Relaxed structures from a DFT study of an adlayer of CoCp on Co/Si-terminated CoSi(100)

They can include metastable forms and reference structures, such as a clean host or a free molecule. Learned potentials proposed many of the starting structures, and made any amorphous part.

A slab (C30Co54H30Si48, net moment 0.6 μB), relaxed in rev-vdW-DF2 with the first 48 atoms held:
162
Lattice="12.4992 0 0 -3.1248 9.3744 0 0 0 25" pbc="T T F"
Co 0 2.219 6
Co 6.25 2.219 6
Co 3.125 5.344 6
Co 9.374 5.344 6
Co 0 8.469 6
Co 6.25 8.469 6
Si 0.983 0 6.055
Si 7.232 0 6.055
Si 4.107 3.125 6.055
Si 10.357 3.125 6.055
Si 0.983 6.25 6.055
Si 7.232 6.25 6.055
Si 4.687 0.58 6.874
Si 10.937 0.58 6.874
Co 2.468 1.562 6.929
Co 8.718 1.562 6.929
Si 1.562 3.704 6.874
Si 7.812 3.704 6.874
Co -0.657 4.687 6.929
Co 5.593 4.687 6.929
Si -1.562 6.829 6.874
Si 4.687 6.829 6.874
Co 2.468 7.812 6.929
Co 8.718 7.812 6.929
Co 4.687 2.468 8.21
Co 10.937 2.468 8.21
Co 1.562 5.593 8.21
Co 7.812 5.593 8.21
Co -1.562 8.718 8.21
Co 4.687 8.718 8.21
Si 0.58 1.562 8.264
Si 6.829 1.562 8.264
Si 3.704 4.687 8.264
Si 9.954 4.687 8.264
Si 0.58 7.812 8.264
Si 6.829 7.812 8.264
Co 5.344 0 9.139
Co 11.594 0 9.139
Si 3.125 0.983 9.084
Si 9.374 0.983 9.084
Co 2.219 3.125 9.139
Co 8.469 3.125 9.139
Si 0 4.107 9.084
Si 6.25 4.107 9.084
Co -0.906 6.25 9.139
Co 5.344 6.25 9.139
Si 3.125 7.232 9.084
Si 9.374 7.232 9.084
Co 0.028 2.211 10.419
Co 6.261 2.215 10.431
Co 3.153 5.336 10.419
Co 9.386 5.34 10.431
Co 0.012 8.465 10.431
Co 6.278 8.461 10.419
Si 7.247 0.009 10.457
Si 4.12 3.115 10.481
Si 10.371 3.133 10.457
Si 7.245 6.24 10.481
Si 0.997 6.258 10.457
Si -2.13 9.365 10.481
Si 4.673 0.57 11.328
Si 10.943 0.561 11.306
Co 2.476 1.553 11.341
Co 8.721 1.578 11.316
Si 1.568 3.687 11.306
Si 7.798 3.695 11.328
Co -0.653 4.703 11.316
Co 5.601 4.678 11.341
Si -1.576 6.82 11.328
Si 4.693 6.811 11.305
Co 2.472 7.828 11.316
Co 8.725 7.802 11.341
Co 4.681 2.445 12.614
Co 10.946 2.461 12.552
Co 1.572 5.586 12.553
Co 7.806 5.569 12.614
Co -1.569 8.695 12.614
Co 4.697 8.71 12.553
Si 0.608 1.483 12.735
Si 6.851 1.506 12.746
Si 3.734 4.608 12.734
Si 9.976 4.631 12.746
Si 6.859 7.732 12.735
Si 0.601 7.756 12.747
Co 11.555 0.005 13.5
Si 9.421 1.042 13.456
Co 2.182 3.13 13.498
Co 8.446 3.075 13.515
Si 0.046 4.167 13.455
Co -0.929 6.2 13.515
Co 5.306 6.254 13.498
Si 3.171 7.291 13.454
Co 2.196 9.325 13.515
Si 3.126 1.019 13.57
Si 6.251 4.143 13.57
Si 9.376 7.268 13.57
Co -0.053 2.353 14.629
Co 3.071 5.476 14.63
Co 6.198 8.602 14.63
Co 6.265 2.261 14.78
Co 9.39 5.386 14.78
Co 0.014 8.511 14.781
H 8.539 2.63 15.236
H -0.835 5.756 15.237
H 2.288 8.88 15.237
H 11.681 0.101 15.508
H 2.305 3.229 15.505
H 5.428 6.351 15.509
C 5.749 0.517 15.592
C 8.874 3.642 15.591
C -0.501 6.768 15.592
H 7.956 0.143 15.749
H 11.081 3.268 15.749
H 1.389 0.75 15.849
H 1.707 6.397 15.751
H 7.639 6.996 15.848
H 4.51 3.872 15.853
C 7.087 0.747 16.019
C 1.324 2.972 15.97
C 10.212 3.872 16.019
C 4.447 6.094 15.974
C 0.837 6.999 16.02
C 7.575 9.219 15.972
H 3.846 1.624 16.136
H 6.971 4.747 16.136
H -2.405 7.872 16.136
C 4.927 1.542 16.207
C 8.052 4.667 16.206
C -1.324 7.792 16.207
C 0.973 1.625 16.335
C 4.095 4.747 16.339
C 7.223 7.871 16.335
C 7.093 1.856 16.894
C 10.217 4.981 16.894
C 0.841 8.108 16.896
C 10.168 0.696 17.024
C 5.776 2.346 17.007
C 0.793 3.825 17.022
C 8.9 5.471 17.006
C 3.915 6.947 17.025
C -0.477 8.597 17.007
H 10.235 1.777 17.055
H 0.858 4.905 17.052
H 3.981 8.028 17.054
H 7.96 2.266 17.399
H -1.416 5.391 17.4
H 1.706 8.519 17.402
H 2.351 0.072 17.613
C 0.311 1.667 17.585
H 5.481 3.196 17.613
C 3.432 4.79 17.589
H 8.604 6.321 17.612
C 6.559 7.913 17.584
C 0.206 3.02 17.992
C 3.327 6.143 17.995
C 6.455 9.265 17.993
H -0.057 0.807 18.141
H 3.064 3.931 18.146
H 6.19 7.053 18.139
H 9.077 0.242 18.894
H -0.296 3.372 18.894
H 2.825 6.496 18.896

A slab (C30Co54H30Si48, net moment 3 μB), relaxed in rev-vdW-DF2 with the first 48 atoms held:
162
Lattice="12.4992 0 0 -3.1248 9.3744 0 0 0 25" pbc="T T F"
Co 0 2.219 6
Co 6.25 2.219 6
Co 3.125 5.344 6
Co 9.374 5.344 6
Co 0 8.469 6
Co 6.25 8.469 6
Si 0.983 0 6.055
Si 7.232 0 6.055
Si 4.107 3.125 6.055
Si 10.357 3.125 6.055
Si 0.983 6.25 6.055
Si 7.232 6.25 6.055
Si 4.687 0.58 6.874
Si 10.937 0.58 6.874
Co 2.468 1.562 6.929
Co 8.718 1.562 6.929
Si 1.562 3.704 6.874
Si 7.812 3.704 6.874
Co -0.657 4.687 6.929
Co 5.593 4.687 6.929
Si -1.562 6.829 6.874
Si 4.687 6.829 6.874
Co 2.468 7.812 6.929
Co 8.718 7.812 6.929
Co 4.687 2.468 8.21
Co 10.937 2.468 8.21
Co 1.562 5.593 8.21
Co 7.812 5.593 8.21
Co -1.562 8.718 8.21
Co 4.687 8.718 8.21
Si 0.58 1.562 8.264
Si 6.829 1.562 8.264
Si 3.704 4.687 8.264
Si 9.954 4.687 8.264
Si 0.58 7.812 8.264
Si 6.829 7.812 8.264
Co 5.344 0 9.139
Co 11.594 0 9.139
Si 3.125 0.983 9.084
Si 9.374 0.983 9.084
Co 2.219 3.125 9.139
Co 8.469 3.125 9.139
Si 0 4.107 9.084
Si 6.25 4.107 9.084
Co -0.906 6.25 9.139
Co 5.344 6.25 9.139
Si 3.125 7.232 9.084
Si 9.374 7.232 9.084
Co 0.006 2.217 10.435
Co 6.275 2.226 10.436
Co 3.149 5.338 10.412
Co 9.391 5.337 10.437
Co 0.011 8.459 10.427
Co 6.274 8.47 10.405
Si 7.244 0.016 10.451
Si 4.123 3.112 10.468
Si 10.362 3.123 10.515
Si 0.987 6.246 10.463
Si 7.247 6.255 10.476
Si -2.135 9.368 10.483
Si 4.678 0.565 11.321
Si 10.943 0.586 11.301
Co 2.478 1.541 11.319
Co 8.736 1.565 11.327
Si 1.559 3.684 11.291
Si 7.825 3.692 11.34
Co 5.607 4.693 11.323
Si -1.574 6.805 11.334
Si 4.697 6.824 11.292
Co 2.471 7.822 11.298
Co 8.718 7.812 11.318
Co -0.665 4.678 11.36
Co 4.7 8.735 12.541
Co 4.683 2.442 12.589
Co 1.57 5.574 12.561
Co 7.798 5.581 12.596
Co -1.561 8.698 12.6
Co 10.966 2.445 12.677
Si 3.741 4.605 12.682
Si 0.602 7.743 12.729
Si 0.634 1.52 12.793
Si 6.865 1.52 12.765
Si 6.82 7.793 12.782
Si 9.971 4.632 12.854
Co 2.215 3.134 13.422
Si 3.152 7.271 13.417
Co 8.431 9.36 13.435
Si 9.349 0.861 13.463
Si 3.13 1.031 13.548
Co 8.463 3.074 13.537
Si 0.063 4.109 13.499
Si 6.267 4.151 13.518
Co -0.924 6.183 13.527
Co 5.302 6.236 13.499
Si 9.368 7.278 13.5
Co 2.228 9.32 13.497
Co 3.171 5.457 14.609
Co 6.188 2.319 14.733
Co 0.04 8.539 14.732
Co 9.18 5.516 14.804
Co 0.205 2.388 14.889
Co 10.623 1.25 15.227
H 5.781 6.402 15.185
H 2.499 8.89 15.218
H -0.76 5.772 15.326
C 5.811 0.568 15.558
H 8.79 2.801 15.574
C 4.737 6.253 15.642
C -0.437 6.796 15.621
H 8.052 0.587 15.729
H 1.016 4.817 15.673
H 2.527 2.696 15.799
H 8.333 8.024 15.761
C 8.838 3.845 15.893
H 4.662 4.031 15.902
H 6.703 4.558 15.933
H 1.798 6.591 15.922
H -2.368 7.883 15.903
C 7.096 1.004 16.014
H 3.78 1.403 16.021
C 4.848 1.471 16.143
C 7.746 4.746 16.135
C 0.873 7.139 16.076
C -1.31 7.848 16.075
H 0.747 0.67 16.209
C 8.14 8.979 16.232
C 4.367 5.005 16.274
H 11.019 4.063 16.372
C 10.016 4.473 16.392
H 4.33 8.341 16.367
C 12.188 0.683 16.451
C 1.057 4.177 16.542
C 1.826 2.973 16.591
C 4.292 7.285 16.562
C 8.235 5.877 16.816
C -0.558 8.758 16.848
C 6.896 9.345 16.818
C 6.893 2.059 16.942
C 0.779 8.305 16.864
H 6.034 8.693 16.885
C 5.519 2.331 17.031
C 9.63 5.705 16.984
C 11.489 1.71 17.163
H 7.628 6.692 17.198
H 2.187 0.255 17.366
C 10.158 1.269 17.37
H 1.603 8.769 17.394
H 7.652 2.588 17.502
C 3.772 5.29 17.518
H 10.287 6.375 17.526
H -0.585 2.623 17.56
H 5.066 3.078 17.673
C 3.749 6.693 17.693
C 0.632 4.497 17.849
H 9.397 1.823 17.908
C 1.891 2.582 17.958
H 0.037 5.36 18.142
H 3.349 4.559 18.203
H 2.464 1.763 18.388
H 3.309 7.218 18.541
C 1.152 3.512 18.714
H 1.008 3.474 19.794

A slab (C30Co54H30Si48, net moment 0.5 μB), relaxed in rev-vdW-DF2 with the first 48 atoms held:
162
Lattice="12.4992 0 0 -3.1248 9.3744 0 0 0 25" pbc="T T F"
Co 0 2.219 6
Co 6.25 2.219 6
Co 3.125 5.344 6
Co 9.374 5.344 6
Co 0 8.469 6
Co 6.25 8.469 6
Si 0.983 0 6.055
Si 7.232 0 6.055
Si 4.107 3.125 6.055
Si 10.357 3.125 6.055
Si 0.983 6.25 6.055
Si 7.232 6.25 6.055
Si 4.687 0.58 6.874
Si 10.937 0.58 6.874
Co 2.468 1.562 6.929
Co 8.718 1.562 6.929
Si 1.562 3.704 6.874
Si 7.812 3.704 6.874
Co -0.657 4.687 6.929
Co 5.593 4.687 6.929
Si -1.562 6.829 6.874
Si 4.687 6.829 6.874
Co 2.468 7.812 6.929
Co 8.718 7.812 6.929
Co 4.687 2.468 8.21
Co 10.937 2.468 8.21
Co 1.562 5.593 8.21
Co 7.812 5.593 8.21
Co -1.562 8.718 8.21
Co 4.687 8.718 8.21
Si 0.58 1.562 8.264
Si 6.829 1.562 8.264
Si 3.704 4.687 8.264
Si 9.954 4.687 8.264
Si 0.58 7.812 8.264
Si 6.829 7.812 8.264
Co 5.344 0 9.139
Co 11.594 0 9.139
Si 3.125 0.983 9.084
Si 9.374 0.983 9.084
Co 2.219 3.125 9.139
Co 8.469 3.125 9.139
Si 0 4.107 9.084
Si 6.25 4.107 9.084
Co -0.906 6.25 9.139
Co 5.344 6.25 9.139
Si 3.125 7.232 9.084
Si 9.374 7.232 9.084
Co 0.012 2.215 10.431
Co 6.278 2.211 10.419
Co 3.137 5.34 10.431
Co 9.403 5.336 10.419
Co 0.028 8.461 10.418
Co 6.262 8.464 10.431
Si 0.997 0.008 10.457
Si 4.122 3.133 10.457
Si 10.37 3.115 10.481
Si 0.995 6.24 10.482
Si 7.247 6.258 10.457
Si 4.12 9.365 10.481
Si 4.693 0.561 11.305
Si 10.923 0.57 11.328
Co 2.472 1.577 11.316
Co 8.725 1.552 11.341
Si 1.549 3.694 11.328
Si 7.818 3.686 11.306
Co -0.649 4.677 11.341
Co 5.597 4.702 11.316
Si -1.556 6.811 11.306
Si 4.674 6.819 11.328
Co 2.476 7.802 11.341
Co 8.722 7.827 11.316
Co 10.931 2.445 12.614
Co 4.698 2.46 12.553
Co 1.557 5.569 12.614
Co 7.822 5.585 12.553
Co -1.552 8.71 12.554
Co 4.682 8.694 12.614
Si 0.602 1.505 12.747
Si 6.859 1.482 12.735
Si 3.727 4.63 12.746
Si 9.983 4.607 12.736
Si 0.609 7.732 12.735
Si 6.851 7.755 12.746
Co 5.307 0.003 13.495
Si 3.173 1.04 13.455
Co 2.197 3.074 13.515
Co 8.431 3.129 13.499
Si 6.297 4.166 13.456
Co 5.322 6.199 13.514
Co -0.942 6.253 13.497
Si 9.422 7.291 13.456
Co 8.447 9.324 13.514
Si 9.376 1.018 13.57
Si 0.001 4.143 13.57
Si 3.126 7.268 13.571
Co 6.196 2.352 14.63
Co 9.322 5.478 14.63
Co -0.054 8.6 14.631
Co 0.016 2.26 14.78
Co 3.141 5.384 14.78
Co 6.266 8.509 14.78
H 2.287 2.63 15.237
H 5.414 5.754 15.236
H 8.54 8.879 15.237
H 5.419 0.111 15.514
H 8.552 3.231 15.51
H -0.825 6.359 15.51
C 11.999 0.516 15.593
C 2.624 3.641 15.592
C 5.75 6.766 15.592
H 1.707 0.139 15.755
H 7.641 0.748 15.846
H 4.83 3.26 15.752
H 10.767 3.875 15.845
H 7.957 6.389 15.753
H 1.391 7 15.851
C 0.838 0.745 16.022
C 7.572 2.97 15.976
C 3.963 3.867 16.02
C -1.802 6.097 15.977
C 7.088 6.994 16.02
C 1.318 9.222 15.983
H 10.097 1.621 16.135
H 0.723 4.749 16.136
H 3.847 7.872 16.134
C 11.178 1.541 16.206
C 1.804 4.667 16.206
C 4.928 7.791 16.206
C 7.223 1.62 16.335
C 10.348 4.747 16.335
C 0.971 7.872 16.34
C 0.843 1.855 16.895
C 3.97 4.978 16.893
C 7.093 8.104 16.895
C 3.909 0.693 17.038
C -0.474 2.346 17.006
C 7.038 3.817 17.029
C 2.654 5.471 17.005
C 10.164 6.943 17.032
C 5.777 8.595 17.006
H 3.973 1.774 17.074
H 7.103 4.898 17.064
H -2.271 8.024 17.069
H 1.71 2.265 17.402
H 4.838 5.386 17.399
H 7.96 8.513 17.401
H 8.606 0.071 17.611
C 6.558 1.657 17.583
H -0.769 3.196 17.612
C 9.685 4.782 17.584
H 2.361 6.322 17.61
C 0.308 7.906 17.59
C 6.45 3.008 17.995
C 9.577 6.132 17.998
C 0.199 9.256 18.004
H 6.191 0.794 18.136
H 9.318 3.919 18.136
H -0.056 7.042 18.143
H 2.821 0.228 18.907
H 5.948 3.356 18.898
H 9.074 6.479 18.901

A slab (C30Co54H30Si48, net moment 0.2 μB), relaxed in rev-vdW-DF2 with the first 48 atoms held:
162
Lattice="12.4992 0 0 -3.1248 9.3744 0 0 0 25" pbc="T T F"
Co 0 2.219 6
Co 6.25 2.219 6
Co 3.125 5.344 6
Co 9.374 5.344 6
Co 0 8.469 6
Co 6.25 8.469 6
Si 0.983 0 6.055
Si 7.232 0 6.055
Si 4.107 3.125 6.055
Si 10.357 3.125 6.055
Si 0.983 6.25 6.055
Si 7.232 6.25 6.055
Si 4.687 0.58 6.874
Si 10.937 0.58 6.874
Co 2.468 1.562 6.929
Co 8.718 1.562 6.929
Si 1.562 3.704 6.874
Si 7.812 3.704 6.874
Co -0.657 4.687 6.929
Co 5.593 4.687 6.929
Si -1.562 6.829 6.874
Si 4.687 6.829 6.874
Co 2.468 7.812 6.929
Co 8.718 7.812 6.929
Co 4.687 2.468 8.21
Co 10.937 2.468 8.21
Co 1.562 5.593 8.21
Co 7.812 5.593 8.21
Co -1.562 8.718 8.21
Co 4.687 8.718 8.21
Si 0.58 1.562 8.264
Si 6.829 1.562 8.264
Si 3.704 4.687 8.264
Si 9.954 4.687 8.264
Si 0.58 7.812 8.264
Si 6.829 7.812 8.264
Co 5.344 0 9.139
Co 11.594 0 9.139
Si 3.125 0.983 9.084
Si 9.374 0.983 9.084
Co 2.219 3.125 9.139
Co 8.469 3.125 9.139
Si 0 4.107 9.084
Si 6.25 4.107 9.084
Co -0.906 6.25 9.139
Co 5.344 6.25 9.139
Si 3.125 7.232 9.084
Si 9.374 7.232 9.084
Co 0.012 2.213 10.43
Co 6.276 2.214 10.415
Co 3.135 5.331 10.426
Co 9.402 5.346 10.421
Co 0.016 8.468 10.43
Co 6.268 8.461 10.425
Si 0.99 0.004 10.48
Si 4.12 3.121 10.457
Si 10.371 3.124 10.477
Si 0.988 6.244 10.481
Si 7.254 6.26 10.464
Si 4.12 9.365 10.467
Si 4.696 0.551 11.308
Si 10.92 0.566 11.323
Co 2.472 1.569 11.333
Co 8.714 1.559 11.32
Si 1.54 3.685 11.331
Si 7.824 3.698 11.299
Co -0.65 4.687 11.342
Co 5.608 4.699 11.302
Si -1.561 6.822 11.325
Si 4.684 6.816 11.306
Co 2.471 7.794 11.321
Co 8.727 7.819 11.349
Co 4.686 2.436 12.558
Co 10.913 2.44 12.592
Co 1.567 5.568 12.599
Co 7.849 5.593 12.575
Co -1.564 8.726 12.6
Co 4.689 8.695 12.582
Si 6.852 1.484 12.725
Si 3.734 4.598 12.699
Si 0.587 1.51 12.758
Si 9.997 4.631 12.751
Si 0.61 7.748 12.783
Si 6.851 7.753 12.755
Si 6.295 4.177 13.431
Si 3.162 0.987 13.479
Si 9.338 1.016 13.532
Co 2.2 3.055 13.519
Co 8.433 3.136 13.473
Co 5.331 6.2 13.494
Co -0.93 6.286 13.494
Si 3.172 7.211 13.479
Si 9.442 7.289 13.546
Co 2.214 9.349 13.48
Co 8.4 9.327 13.52
Si -0.006 4.21 13.586
Co 6.201 2.392 14.615
Co -0.076 2.347 14.735
Co 3.195 5.297 14.718
Co 9.327 5.432 14.71
Co 6.18 8.513 14.775
Co 0.062 8.584 14.802
H 2.28 2.588 15.215
H 8.22 9.048 15.25
H 5.431 5.733 15.256
H 5.79 0.113 15.475
H 8.542 3.421 15.468
H 1.939 6.864 15.534
C 11.736 0.679 15.575
C 2.652 3.596 15.564
C 5.71 6.756 15.612
H 1.373 0.174 15.701
H 7.74 0.899 15.828
H 4.843 3.148 15.793
H 7.933 6.519 15.792
C 1.715 9.061 15.831
C 7.571 3.116 15.946
C 0.574 0.834 16.009
H 9.904 1.941 16.005
C 3.989 3.789 16.022
H -1.544 5.211 16.038
C 7.028 7.073 16.04
C 1.398 7.678 15.985
C 10.973 1.791 16.102
H 0.773 4.73 16.102
H 3.755 7.767 16.121
C 1.846 4.616 16.207
C 4.832 7.746 16.195
C 7.254 1.754 16.287
C 3.816 0.419 16.532
H -2.362 7.718 16.586
H 3.774 1.496 16.654
C 10.075 5.475 16.661
C 0.653 1.996 16.805
C -0.628 2.602 16.841
C 0.23 7.553 16.769
C 3.995 4.862 16.945
C 6.961 8.198 16.895
C 7.03 3.937 17.014
C 5.619 8.609 16.993
H 7.09 5.016 17.074
C 2.684 5.348 17.076
H -0.245 6.631 17.085
C -0.177 8.859 17.136
C 9.899 6.829 17.157
H 1.534 2.373 17.313
H -0.87 3.514 17.376
H 7.799 8.67 17.392
C 6.542 1.77 17.518
H 4.861 5.256 17.463
H 8.394 0.063 17.597
C 9.626 4.618 17.741
H 2.389 6.184 17.702
H 9.616 3.533 17.75
H -1.03 9.095 17.765
H 6.134 0.9 18.031
C 6.428 3.104 17.956
C 9.344 6.783 18.424
C 9.188 5.413 18.791
H 5.915 3.433 18.858
H 9.072 7.638 19.042
H 8.783 5.047 19.734
